Relaxed structures from a DFT study of Al on Hf's site in a stack of monoclinic HfO2(001) between Ti3AlC(001) electrodes

They can include metastable forms and reference structures, such as a clean host or a free molecule. Learned potentials proposed many of the starting structures, and made any amorphous part.

A periodic cell (Al25C16Hf59O120Ti56), relaxed in HSE06:
276
Lattice="11.465 0 0 0.1213 11.555 0 -0.1703 -0.0264 27.0617" pbc="T T T"
Al 5.245 0.052 0.028
Ti 5.589 3.107 0.026
Ti 11.231 8.72 0.008
Al 8.372 8.839 0.024
Al 10.987 0.012 0.053
Ti 2.556 6.068 0.06
Al 5.419 5.789 0.217
Al 2.503 8.801 0.205
Al 8.263 3.113 0.255
Ti 1.042 1.578 1.832
Ti 6.848 10.227 1.825
Ti 3.885 1.577 1.859
Ti 1.09 4.418 1.892
C 2.436 0.128 1.984
C 8.177 0.102 2.034
Ti 6.742 1.54 2.031
Ti 3.894 4.406 2.022
Ti 9.695 7.317 1.954
Ti 6.869 7.368 1.969
C 5.404 8.777 2.014
Ti 4.017 10.247 2.021
Ti 9.696 10.208 1.979
Ti 9.647 1.535 2.072
C 5.35 3.005 2.106
C 11.082 2.996 2.073
Ti 9.715 4.486 2.138
C 2.513 5.881 2.113
C 8.255 5.89 2.082
Ti 1.049 7.279 2.072
Ti 3.986 7.3 2.124
C 11.138 8.776 2.058
Ti 1.117 10.23 2.097
Ti 6.798 4.465 2.235
Ti 8.099 0.025 4.094
Al 5.315 0.112 4.11
Al 11.054 0.128 4.09
Ti 2.513 0.228 4.072
Al 2.485 2.991 4.131
Ti 11.045 8.7 4.126
Al 2.55 8.76 4.111
Al 8.268 8.773 4.114
Ti 5.516 8.864 4.096
Ti 5.247 2.91 4.176
Al 8.229 2.979 4.157
Ti 11.217 3.038 4.153
Ti 2.432 5.755 4.172
Al 5.374 5.899 4.17
Al 11.119 5.884 4.174
Ti 8.319 5.992 4.206
Ti 1.114 10.223 6.033
Ti 9.658 1.521 6.125
Ti 3.96 7.34 6.15
C 2.448 0.116 6.158
C 8.19 0.101 6.166
C 11.075 3.003 6.237
Ti 6.811 4.432 6.169
C 5.409 8.78 6.159
C 11.136 8.763 6.216
Ti 9.687 10.177 6.16
Ti 4.046 10.277 6.188
Ti 6.713 1.474 6.264
Ti 1.069 1.597 6.288
C 5.371 2.979 6.265
Ti 3.901 4.407 6.277
Ti 9.704 4.484 6.257
C 2.52 5.881 6.255
Ti 1.052 7.282 6.284
Ti 6.874 7.379 6.279
Ti 6.854 10.217 6.342
Ti 3.901 1.547 6.386
C 8.233 5.897 6.356
Ti 9.681 7.338 6.429
Ti 1.078 4.429 6.467
Al 8.243 2.898 8.015
Al 2.54 8.884 7.996
Al 11.03 0.015 8.053
Al 5.385 5.873 8.095
Ti 5.351 8.623 8.229
Ti 2.263 -0.009 8.261
Al 5.295 0.066 8.327
Ti 8.282 0.16 8.256
Ti 11.09 2.714 8.35
Al 2.562 3.04 8.277
Ti 5.282 3.222 8.333
Al 11.075 5.862 8.26
Ti 11.299 8.948 8.332
Ti 2.633 6.189 8.364
Al 8.379 8.955 8.367
Ti 8.223 5.461 8.502
O 3.584 3.223 9.9
O 2.473 0.728 9.999
O 10.416 5.846 9.985
O 8.078 1.004 10.102
O 5.711 8.274 10.096
O 0.244 2.355 10.301
O 11.292 8.585 10.255
O 5.279 11.481 10.291
O 2.555 6.689 10.397
O 7.609 4.856 10.497
Hf 6.438 6.466 10.861
Hf 1.833 8.518 10.858
Hf 4.063 1.557 11.005
Hf 10.994 4.106 10.957
Hf 7.783 2.892 11.088
Hf 8.82 11.008 11.085
Hf 0.864 0.627 11.243
Hf 3.247 4.951 11.22
Hf 10.185 7.344 11.371
Hf 5.449 9.769 11.373
O 5.842 2.518 11.47
O 8.158 7.283 11.591
O 10.41 0.103 11.725
O 1.279 4.659 11.706
O 3.506 9.387 11.668
O 9.638 3.11 12.134
O 5.131 5.388 12.07
O 7.376 10.058 12.219
O 2.762 0.771 12.424
O 0.606 7.607 12.398
O 1.268 10.179 12.467
O 8.128 0.914 12.634
O 3.583 3.173 12.555
O 10.455 5.577 12.585
O 5.877 7.859 12.62
O 9.747 8.722 12.922
O 0.506 1.669 13.023
O 7.417 3.852 13.031
O 2.911 6.064 13.095
O 5.123 10.833 13.153
Hf 5.457 3.543 13.444
Hf 9.989 1.238 13.519
Hf 7.752 8.2 13.484
Hf 3.101 10.46 13.53
Hf 0.915 5.827 13.552
Hf 9.116 4.555 13.889
Hf 4.573 6.851 13.924
Hf 0.039 9.183 13.907
Hf 6.913 11.518 13.945
Hf 2.268 2.221 13.989
O 8.249 6.394 14.246
O 5.839 1.742 14.26
O 1.341 4.012 14.342
O 3.604 8.62 14.285
O 10.601 11.009 14.33
O 10.029 2.881 14.833
O 5.484 5.146 14.812
O 0.933 7.466 14.935
O 7.81 9.807 14.858
O 3.119 0.507 14.968
O 8.502 0.804 15.183
O 3.922 3.088 15.217
O 10.856 5.417 15.173
O 6.293 7.738 15.182
O 1.689 10.024 15.163
O 8.111 4.274 15.699
O 10.388 8.832 15.674
O 1.152 1.898 15.753
O 3.595 6.551 15.794
O 5.944 11.227 15.802
Hf 0.262 3.734 16.137
Hf 7.169 6.059 16.126
Hf 2.609 8.324 16.148
Hf 9.505 10.668 16.128
Hf 4.842 1.444 16.193
Hf 8.552 2.451 16.536
Hf 1.666 0.111 16.598
Hf 4.028 4.7 16.595
Hf 10.899 7.053 16.555
Hf 6.336 9.368 16.561
O 6.571 2.201 16.911
O 2 4.43 16.931
O 4.327 9.113 16.899
O 8.893 6.734 16.951
O 11.239 11.32 16.952
O 10.427 2.726 17.478
O 5.921 5.044 17.482
O 1.323 7.328 17.536
O 8.221 9.671 17.511
O 3.564 0.432 17.554
O 8.852 0.577 17.77
O 11.189 5.181 17.798
O 6.634 7.499 17.799
O 2.079 9.783 17.832
O 4.423 2.887 17.883
O 8.14 3.492 18.35
O 1.288 1.124 18.395
O 3.623 5.707 18.42
O 10.521 8.124 18.353
O 5.953 10.366 18.402
Al 6.333 3.127 18.571
Hf 10.751 0.84 18.74
Hf 1.615 5.436 18.762
Hf 8.508 7.804 18.772
Hf 3.967 10.053 18.793
Hf 9.853 4.178 19.149
Hf 3.086 1.848 19.199
Hf 5.387 6.383 19.171
Hf 0.785 8.757 19.201
Hf 7.648 11.193 19.167
O 6.57 1.478 19.507
O 2.003 3.586 19.519
O 4.371 8.212 19.536
O 11.363 10.589 19.616
O 9.047 6.032 19.657
O 10.754 2.498 20.055
O 6.207 4.614 20.069
O 1.666 7.072 20.139
O 8.545 9.433 20.146
O 3.866 0.101 20.164
O 9.251 0.413 20.362
O 7.017 7.319 20.408
O 4.487 2.648 20.535
O 0.137 5.024 20.452
O 2.46 9.61 20.541
O 8.805 3.859 20.957
O 4.385 6.147 21.037
O 11.133 8.407 20.997
O 6.631 10.842 20.972
O 1.899 1.464 21.069
Hf 5.527 1.061 21.329
Hf 1.001 3.295 21.329
Hf 7.91 5.637 21.421
Hf 3.412 7.908 21.398
Hf 10.28 10.281 21.373
Hf 9.21 2.047 21.715
Hf 4.842 4.282 21.756
Hf 0.221 6.628 21.814
Hf 7.085 9.019 21.794
Hf 2.471 11.235 21.89
O 2.777 3.957 22.142
O 5.075 8.751 22.205
O 7.276 1.637 22.262
O 0.502 10.897 22.366
O 9.705 5.982 22.515
O 11.085 2.351 22.571
O 2.093 6.863 22.672
O 4.224 0.058 22.787
O 6.668 4.674 22.805
O 9.045 9.234 22.755
O 9.555 0.222 22.931
O 5.07 2.474 22.98
O 7.409 7.224 22.955
O 0.541 4.756 23.15
O 2.836 9.337 23.318
O 8.832 3.141 23.594
O 11.304 7.768 23.602
O 6.765 10.107 23.638
O 4.431 5.346 23.657
O 1.932 0.726 23.844
Hf -0.072 0.806 23.933
Hf 2.5 4.896 23.928
Hf 9.28 7.417 24.022
Hf 6.956 2.533 24.129
Hf 4.781 9.797 24.081
Hf 3.761 1.582 24.34
Hf 10.366 4.156 24.272
Hf 6.125 6.217 24.404
Hf 8.629 10.679 24.369
Hf 1.587 8.133 24.48
O 5.338 8.036 24.918
O 7.63 0.802 25.011
O 2.661 3.221 25.035
O 11.153 2.529 25.109
O 8.13 6.066 25.05
O 2.265 6.419 25.202
O 10.582 11.218 25.301
O 5.352 2.294 25.377
O 8.932 8.87 25.384
O 4.271 11.426 25.419
Ti 7.902 0.416 27.042
Al 2.382 3.034 26.961
Ti 10.838 3.01 26.998
Ti 7.962 5.695 26.991
Al 10.87 5.814 26.963
Ti 5.14 8.468 26.969
Ti 2.515 11.414 26.966
